Relaxed structures: I41/amd Sn(110) on Fm-3m MgO(100)

8 cells of Sn(110) on 12 of MgO(100), with [1-1-1] along [011]; the film is strained by +0.8% and −0.8% in the plane and +0.1% along its normal. The learned potential PET-MAD placed the film on the substrate, for up to three pairs of terminations. DFT then relaxed up to 6 Å on each side of the interface, with the rest of the substrate held and the rest of the film rigid, and the same atoms of each slab alone.

The interface (Mg108O108Sn48), relaxed in r2SCAN+rVV10:
264
Lattice="8.8772 0 0 0 11.8363 0 0 0 44.8" pbc="T T F"
Mg 2.956 0 7.25
Mg 5.915 0 7.25
Mg 8.875 0 7.25
O 1.477 1.479 7.234
O 4.436 1.479 7.234
O 7.396 1.479 7.234
Mg 2.956 2.959 7.25
Mg 5.915 2.959 7.25
Mg 8.875 2.959 7.25
O 1.477 4.438 7.234
O 4.436 4.438 7.234
O 7.396 4.438 7.234
Mg 2.956 5.918 7.25
Mg 5.915 5.918 7.25
Mg 8.875 5.918 7.25
O 1.477 7.397 7.234
O 4.436 7.397 7.234
O 7.396 7.397 7.234
Mg 2.956 8.877 7.25
Mg 5.915 8.877 7.25
Mg 8.875 8.877 7.25
O 1.477 10.357 7.234
O 4.436 10.357 7.234
O 7.396 10.357 7.234
Mg 1.477 1.479 9.338
Mg 4.436 1.479 9.338
Mg 7.395 1.479 9.338
Mg 1.477 4.439 9.338
Mg 4.436 4.439 9.338
Mg 7.395 4.439 9.338
Mg 1.477 7.397 9.338
Mg 4.436 7.397 9.338
Mg 7.395 7.397 9.338
Mg 1.477 10.357 9.338
Mg 4.436 10.357 9.338
Mg 7.395 10.357 9.338
O 2.956 0 9.357
O 5.915 0 9.357
O 8.874 0 9.357
O 2.956 2.959 9.357
O 5.915 2.959 9.357
O 8.874 2.959 9.357
O 2.956 5.918 9.357
O 5.915 5.918 9.357
O 8.874 5.918 9.357
O 2.956 8.877 9.357
O 5.915 8.877 9.357
O 8.874 8.877 9.357
Mg 2.957 0 11.433
Mg 5.916 0 11.433
Mg 8.875 0 11.433
Mg 2.957 2.959 11.433
Mg 5.916 2.959 11.433
Mg 8.875 2.959 11.433
Mg 2.957 5.918 11.433
Mg 5.916 5.918 11.433
Mg 8.875 5.918 11.433
Mg 2.957 8.877 11.433
Mg 5.916 8.877 11.433
Mg 8.875 8.877 11.433
O 1.478 1.479 11.45
O 4.437 1.479 11.45
O 7.396 1.479 11.45
O 1.478 4.438 11.45
O 4.437 4.438 11.45
O 7.396 4.438 11.45
O 1.478 7.397 11.45
O 4.437 7.397 11.45
O 7.396 7.397 11.45
O 1.478 10.356 11.45
O 4.437 10.356 11.45
O 7.396 10.356 11.45
O 0 0 13.533
O 2.959 0 13.533
O 5.918 0 13.533
Mg 1.48 1.48 13.533
Mg 4.439 1.48 13.533
Mg 7.398 1.48 13.533
O 0 2.959 13.533
O 2.959 2.959 13.533
O 5.918 2.959 13.533
Mg 1.48 4.439 13.533
Mg 4.439 4.439 13.533
Mg 7.398 4.439 13.533
O 0 5.918 13.533
O 2.959 5.918 13.533
O 5.918 5.918 13.533
Mg 1.48 7.398 13.533
Mg 4.439 7.398 13.533
Mg 7.398 7.398 13.533
O 0 8.877 13.533
O 2.959 8.877 13.533
O 5.918 8.877 13.533
Mg 1.48 10.357 13.533
Mg 4.439 10.357 13.533
Mg 7.398 10.357 13.533
Mg 0 0 15.625
Mg 2.959 0 15.625
Mg 5.918 0 15.625
O 1.48 1.48 15.625
O 4.439 1.48 15.625
O 7.398 1.48 15.625
Mg 0 2.959 15.625
Mg 2.959 2.959 15.625
Mg 5.918 2.959 15.625
O 1.48 4.439 15.625
O 4.439 4.439 15.625
O 7.398 4.439 15.625
Mg 0 5.918 15.625
Mg 2.959 5.918 15.625
Mg 5.918 5.918 15.625
O 1.48 7.398 15.625
O 4.439 7.398 15.625
O 7.398 7.398 15.625
Mg 0 8.877 15.625
Mg 2.959 8.877 15.625
Mg 5.918 8.877 15.625
O 1.48 10.357 15.625
O 4.439 10.357 15.625
O 7.398 10.357 15.625
O 0 0 17.718
O 2.959 0 17.718
O 5.918 0 17.718
Mg 1.48 1.48 17.718
Mg 4.439 1.48 17.718
Mg 7.398 1.48 17.718
O 0 2.959 17.718
O 2.959 2.959 17.718
O 5.918 2.959 17.718
Mg 1.48 4.439 17.718
Mg 4.439 4.439 17.718
Mg 7.398 4.439 17.718
O 0 5.918 17.718
O 2.959 5.918 17.718
O 5.918 5.918 17.718
Mg 1.48 7.398 17.718
Mg 4.439 7.398 17.718
Mg 7.398 7.398 17.718
O 0 8.877 17.718
O 2.959 8.877 17.718
O 5.918 8.877 17.718
Mg 1.48 10.357 17.718
Mg 4.439 10.357 17.718
Mg 7.398 10.357 17.718
O 1.479 1.471 19.821
O 4.438 1.471 19.821
O 7.397 1.471 19.822
Mg 0 2.951 19.82
Mg 2.959 2.951 19.819
Mg 5.918 2.951 19.819
O 1.479 4.43 19.821
O 4.438 4.43 19.821
O 7.397 4.43 19.821
Mg 0 5.91 19.819
Mg 2.959 5.91 19.82
Mg 5.918 5.91 19.819
O 1.479 7.389 19.821
O 4.438 7.39 19.821
O 7.397 7.389 19.821
Mg 0 8.869 19.819
Mg 2.959 8.869 19.82
Mg 5.918 8.869 19.82
O 1.479 10.348 19.821
O 4.439 10.348 19.822
O 7.397 10.349 19.821
Mg -0.001 11.828 19.819
Mg 2.959 11.828 19.819
Mg 5.918 11.828 19.82
Mg 1.479 1.464 21.923
Mg 4.438 1.463 21.923
Mg 7.396 1.464 21.925
O 0.001 2.942 21.923
O 2.958 2.944 21.92
O 5.917 2.943 21.919
Mg 1.478 4.423 21.925
Mg 4.439 4.422 21.922
Mg 7.397 4.423 21.924
O -0.001 5.902 21.92
O 2.96 5.902 21.923
O 5.916 5.903 21.919
Mg 1.479 7.382 21.925
Mg 4.438 7.382 21.924
Mg 7.398 7.381 21.922
O 2.959 8.86 21.921
O 5.918 8.861 21.922
O 8.875 8.862 21.918
Mg 1.48 10.34 21.923
Mg 4.438 10.341 21.925
Mg 7.397 10.341 21.924
O -0.001 11.821 21.922
O 2.957 11.821 21.918
O 5.919 11.819 21.922
O 1.484 1.457 24.045
O 4.432 1.459 24.033
O 7.398 1.457 24.04
Mg 2.957 2.939 24.008
Mg 5.922 2.933 24.012
Mg 8.873 2.94 24.017
O 1.483 4.416 24.04
O 4.441 4.416 24.041
O 7.391 4.419 24.033
Mg 0.003 5.893 24.015
Mg 2.953 5.899 24.016
Mg 5.919 5.896 24.007
O 1.474 7.377 24.035
O 4.443 7.375 24.043
O 7.397 7.376 24.037
Mg 0.003 8.853 24.007
Mg 2.959 8.854 24.017
Mg 5.912 8.858 24.014
O 1.476 10.336 24.033
O 4.436 10.335 24.037
O 7.402 10.334 24.044
Mg 2.963 11.811 24.009
Mg 5.916 11.815 24.018
Mg 8.873 11.816 24.011
Sn 1.199 1.027 27.194
Sn 5.665 1.04 27.247
Sn 0.103 3.998 27.231
Sn 4.532 3.982 27.212
Sn 3.415 6.951 27.219
Sn 7.876 6.957 27.23
Sn 2.341 9.921 27.246
Sn 6.744 9.907 27.208
Sn 3.362 1.663 29.13
Sn 6.703 4.628 29.14
Sn 5.582 7.576 29.14
Sn 0.035 10.542 29.128
Sn 7.826 1.664 29.17
Sn 2.261 4.62 29.157
Sn 1.164 7.592 29.163
Sn 4.5 10.546 29.177
Sn 0.771 2.836 31.278
Sn 5.212 2.831 31.261
Sn 4.101 5.793 31.271
Sn 8.539 5.79 31.265
Sn 2.99 8.751 31.277
Sn 7.431 8.752 31.266
Sn 1.883 11.707 31.267
Sn 6.318 11.715 31.282
Sn 2.97 2.882 33.373
Sn 7.409 2.882 33.373
Sn 1.861 5.841 33.373
Sn 6.299 5.841 33.373
Sn 0.751 8.8 33.373
Sn 5.189 8.8 33.373
Sn 4.08 11.759 33.373
Sn 8.518 11.759 33.373
Sn 1.315 1.393 35.498
Sn 5.754 1.393 35.498
Sn 0.205 4.352 35.498
Sn 4.644 4.352 35.498
Sn 3.534 7.311 35.498
Sn 7.973 7.311 35.498
Sn 2.425 10.27 35.498
Sn 6.863 10.27 35.498
Sn 3.534 1.415 37.478
Sn 7.972 1.415 37.478
Sn 2.424 4.374 37.478
Sn 6.862 4.374 37.478
Sn 1.314 7.333 37.478
Sn 5.753 7.333 37.478
Sn 0.205 10.292 37.478
Sn 4.643 10.292 37.478

The strained slab of I41/amd Sn(110) alone (Sn48), relaxed in r2SCAN+rVV10:
48
Lattice="8.8772 0 0 0 11.8363 0 0 0 24" pbc="T T F"
Sn 1.192 0.171 6.885
Sn 5.631 0.172 6.885
Sn 0.083 3.131 6.884
Sn 4.522 3.131 6.885
Sn 3.411 6.09 6.884
Sn 7.851 6.09 6.886
Sn 2.302 9.049 6.885
Sn 6.739 9.049 6.883
Sn 3.355 0.849 8.805
Sn 7.794 0.849 8.805
Sn 2.245 3.807 8.805
Sn 6.685 3.808 8.806
Sn 1.137 6.767 8.806
Sn 5.574 6.766 8.805
Sn 0.025 9.725 8.805
Sn 4.465 9.726 8.806
Sn 0.766 1.986 10.937
Sn 5.204 1.986 10.938
Sn 4.095 4.945 10.937
Sn 8.533 4.945 10.938
Sn 2.985 7.904 10.938
Sn 7.423 7.904 10.937
Sn 1.875 10.863 10.937
Sn 6.314 10.864 10.937
Sn 2.956 2.286 13.018
Sn 7.395 2.286 13.018
Sn 1.846 5.245 13.018
Sn 6.285 5.245 13.018
Sn 0.737 8.204 13.018
Sn 5.175 8.204 13.018
Sn 4.066 11.163 13.018
Sn 8.504 11.163 13.018
Sn 1.301 0.797 15.142
Sn 5.74 0.797 15.142
Sn 0.191 3.756 15.142
Sn 4.63 3.756 15.142
Sn 3.52 6.715 15.142
Sn 7.959 6.715 15.142
Sn 2.411 9.674 15.142
Sn 6.849 9.674 15.142
Sn 3.519 0.818 17.123
Sn 7.958 0.818 17.123
Sn 2.41 3.777 17.123
Sn 6.848 3.777 17.123
Sn 1.3 6.737 17.123
Sn 5.739 6.737 17.123
Sn 0.191 9.695 17.123
Sn 4.629 9.695 17.123
